Relaxed structures: P42/mnm SnO2(100) on R-3m KYS2(10-11)

4 cells of SnO2(100) on 2 of KYS2(10-11), with [012] along [01-1-1]; the film is strained by +1.8% and −4.4% in the plane and +1.7% along its normal. The learned potential PET-MAD placed the film on the substrate, for up to three pairs of terminations. DFT then relaxed up to 6 Å on each side of the interface, with the rest of the substrate held and the rest of the film rigid, and the same atoms of each slab alone.

The interface (12 K, 64 O, 24 S, 32 Sn and 12 Y atoms), relaxed in r2SCAN+rVV10:
144
Lattice="-2.0133 7.3645 0 -8.0531 0 0 0 0 53.76" pbc="T T F"
K -6.064 4.324 6.813
S -8.018 6.508 7.646
S -4.06 6.443 7.689
Y -8.069 0.415 8.719
Y -4.012 0.491 8.766
S -6.06 2.281 9.443
S -1.993 2.219 9.504
K -3.985 4.543 10.222
K -8.093 4.559 10.201
S -6.05 6.871 11.215
S -2.002 6.871 11.205
Y -6.042 1.234 12.036
Y -2.009 1.217 12.044
S -8.053 2.856 12.956
S -4.027 2.856 12.956
K -6.04 5.163 13.764
K -2.013 5.163 13.764
S -6.04 0.106 14.572
S -2.013 0.106 14.572
Y -8.053 1.756 15.486
Y -4.027 1.756 15.486
S -6.04 3.406 16.399
S -2.013 3.406 16.399
K -8.053 5.713 17.207
K -4.027 5.713 17.207
S -8.053 0.656 18.016
S -4.027 0.656 18.016
Y -6.04 2.306 18.929
Y -2.013 2.306 18.929
S -8.053 3.957 19.843
S -4.027 3.957 19.843
K -6.04 6.264 20.651
K -2.013 6.264 20.651
S -6.04 1.206 21.459
S -2.013 1.206 21.459
Y -8.079 2.85 22.392
Y -4.004 2.853 22.369
S -6.027 4.484 23.251
S -2.018 4.467 23.422
K -8.102 6.86 23.941
K -3.975 6.754 24.237
S -3.992 1.69 24.81
S -8.12 1.723 24.948
Y -6.034 3.218 25.674
Y -1.969 3.392 26.051
S -7.752 5.207 26.332
S -4.103 4.75 26.838
K -5.845 7.136 27.207
O -3.078 2.062 27.772
O -3.192 7.317 27.907
O -6.336 2.943 27.969
O -1.389 4.518 28.377
Sn -4.478 3.211 28.844
Sn -7.383 4.55 28.761
Sn -9.804 6.441 28.93
Sn -1.909 1.305 29.218
O -7.822 6.507 29.527
O -5.417 4.731 29.802
O -8.15 0.97 29.96
O -2.872 2.81 30.161
O -3.065 0.037 30.321
O -5.481 1.948 30.372
O -8.066 3.751 30.516
O -2.611 5.616 30.549
Sn -4.896 0.255 31.255
Sn -7.309 2.106 31.397
Sn -4.466 5.736 31.375
Sn -1.865 3.941 31.47
O -6.292 5.958 32.24
O -6.675 0.393 32.28
O -1.13 2.257 32.334
O -3.722 4.149 32.368
O -3.949 1.341 32.822
O -3.473 6.867 32.848
O -6.449 3.202 32.867
O -8.983 5.03 32.888
Sn -2.118 1.173 33.786
Sn -4.634 3.014 33.786
Sn -7.151 4.855 33.786
Sn -9.667 6.696 33.786
O -0.285 0.998 34.721
O -2.802 2.839 34.721
O -5.319 4.68 34.721
O -7.835 6.521 34.721
O -3.053 0.076 35.269
O -5.57 1.917 35.269
O -8.086 3.758 35.269
O -2.55 5.599 35.269
Sn -4.886 0.251 36.204
Sn -7.402 2.092 36.204
Sn -1.866 3.934 36.204
Sn -4.382 5.775 36.204
O -6.718 0.426 37.138
O -1.181 2.267 37.138
O -3.698 4.109 37.138
O -6.215 5.95 37.138
O -3.95 1.348 37.684
O -6.466 3.189 37.684
O -8.983 5.03 37.684
O -3.446 6.871 37.684
Sn -2.118 1.173 38.62
Sn -4.634 3.014 38.62
Sn -7.151 4.855 38.62
Sn -9.667 6.696 38.62
O -0.285 0.998 39.555
O -2.802 2.839 39.555
O -5.319 4.68 39.555
O -7.835 6.521 39.555
O -3.053 0.076 40.102
O -5.57 1.917 40.102
O -8.086 3.758 40.102
O -2.55 5.599 40.102
Sn -4.886 0.251 41.037
Sn -7.402 2.092 41.037
Sn -1.866 3.934 41.037
Sn -4.382 5.775 41.037
O -6.728 0.415 41.947
O -1.191 2.256 41.947
O -3.708 4.097 41.947
O -6.224 5.938 41.947
O -3.962 1.331 42.545
O -6.478 3.172 42.545
O -8.995 5.013 42.545
O -3.458 6.854 42.545
Sn -2.113 1.18 43.449
Sn -4.629 3.021 43.449
Sn -7.146 4.862 43.449
Sn -9.663 6.703 43.449
O -8.296 1.058 44.324
O -2.759 2.899 44.324
O -5.276 4.74 44.324
O -7.792 6.581 44.324
O -2.954 0.186 45.034
O -5.47 2.027 45.034
O -7.987 3.869 45.034
O -2.45 5.71 45.034
Sn -4.908 0.213 45.876
Sn -7.425 2.054 45.876
Sn -1.888 3.895 45.876
Sn -4.405 5.736 45.876
O -6.54 0.635 46.924
O -1.004 2.476 46.924
O -3.52 4.318 46.924
O -6.037 6.159 46.924

The strained slab of P42/mnm SnO2(100) alone (64 O and 32 Sn atoms), relaxed in r2SCAN+rVV10:
96
Lattice="-2.0133 7.3645 0 -8.0531 0 0 0 0 33.6" pbc="T T F"
O -3.792 1.548 7.297
O -6.309 3.39 7.298
O -8.825 5.23 7.297
O -3.289 7.072 7.298
Sn -2.155 1.131 8.343
Sn -4.671 2.972 8.342
Sn -7.188 4.813 8.343
Sn -9.704 6.654 8.343
O -8.245 1.106 9.182
O -2.708 2.948 9.182
O -5.225 4.789 9.182
O -7.742 6.63 9.182
O -3.016 0.135 9.891
O -5.533 1.976 9.891
O -8.05 3.817 9.891
O -2.513 5.659 9.891
Sn -4.888 0.255 10.765
Sn -7.405 2.096 10.765
Sn -1.868 3.937 10.765
Sn -4.385 5.778 10.765
O -6.736 0.409 11.673
O -1.199 2.25 11.673
O -3.716 4.091 11.673
O -6.232 5.933 11.673
O -3.967 1.333 12.265
O -6.484 3.174 12.265
O -9.001 5.015 12.265
O -3.464 6.856 12.265
Sn -2.124 1.171 13.175
Sn -4.641 3.012 13.175
Sn -7.157 4.853 13.175
Sn -9.674 6.694 13.175
O -0.292 0.995 14.11
O -2.809 2.836 14.11
O -5.325 4.678 14.11
O -7.842 6.519 14.11
O -3.06 0.074 14.657
O -5.576 1.915 14.657
O -8.093 3.756 14.657
O -2.557 5.597 14.657
Sn -4.892 0.249 15.592
Sn -7.409 2.09 15.592
Sn -1.872 3.931 15.592
Sn -4.389 5.773 15.592
O -6.725 0.424 16.527
O -1.188 2.265 16.527
O -3.705 4.106 16.527
O -6.221 5.947 16.527
O -3.956 1.346 17.073
O -6.473 3.187 17.073
O -8.989 5.028 17.073
O -3.453 6.869 17.073
Sn -2.124 1.171 18.008
Sn -4.641 3.012 18.008
Sn -7.157 4.853 18.008
Sn -9.674 6.694 18.008
O -0.292 0.995 18.943
O -2.809 2.836 18.943
O -5.325 4.678 18.943
O -7.842 6.519 18.943
O -3.06 0.074 19.491
O -5.576 1.915 19.491
O -8.093 3.756 19.491
O -2.557 5.597 19.491
Sn -4.892 0.249 20.426
Sn -7.409 2.09 20.426
Sn -1.872 3.931 20.426
Sn -4.389 5.773 20.426
O -6.734 0.413 21.336
O -1.198 2.254 21.336
O -3.714 4.095 21.336
O -6.231 5.936 21.336
O -3.968 1.329 21.934
O -6.485 3.17 21.934
O -9.001 5.011 21.934
O -3.465 6.852 21.934
Sn -2.119 1.177 22.837
Sn -4.636 3.018 22.837
Sn -7.153 4.86 22.837
Sn -9.669 6.701 22.837
O -8.302 1.055 23.713
O -2.766 2.897 23.713
O -5.282 4.738 23.713
O -7.799 6.579 23.713
O -2.96 0.184 24.423
O -5.477 2.025 24.423
O -7.994 3.867 24.423
O -2.457 5.708 24.423
Sn -4.915 0.21 25.264
Sn -7.431 2.052 25.264
Sn -1.895 3.893 25.264
Sn -4.411 5.734 25.264
O -6.547 0.633 26.313
O -1.01 2.474 26.313
O -3.527 4.315 26.313
O -6.043 6.157 26.313
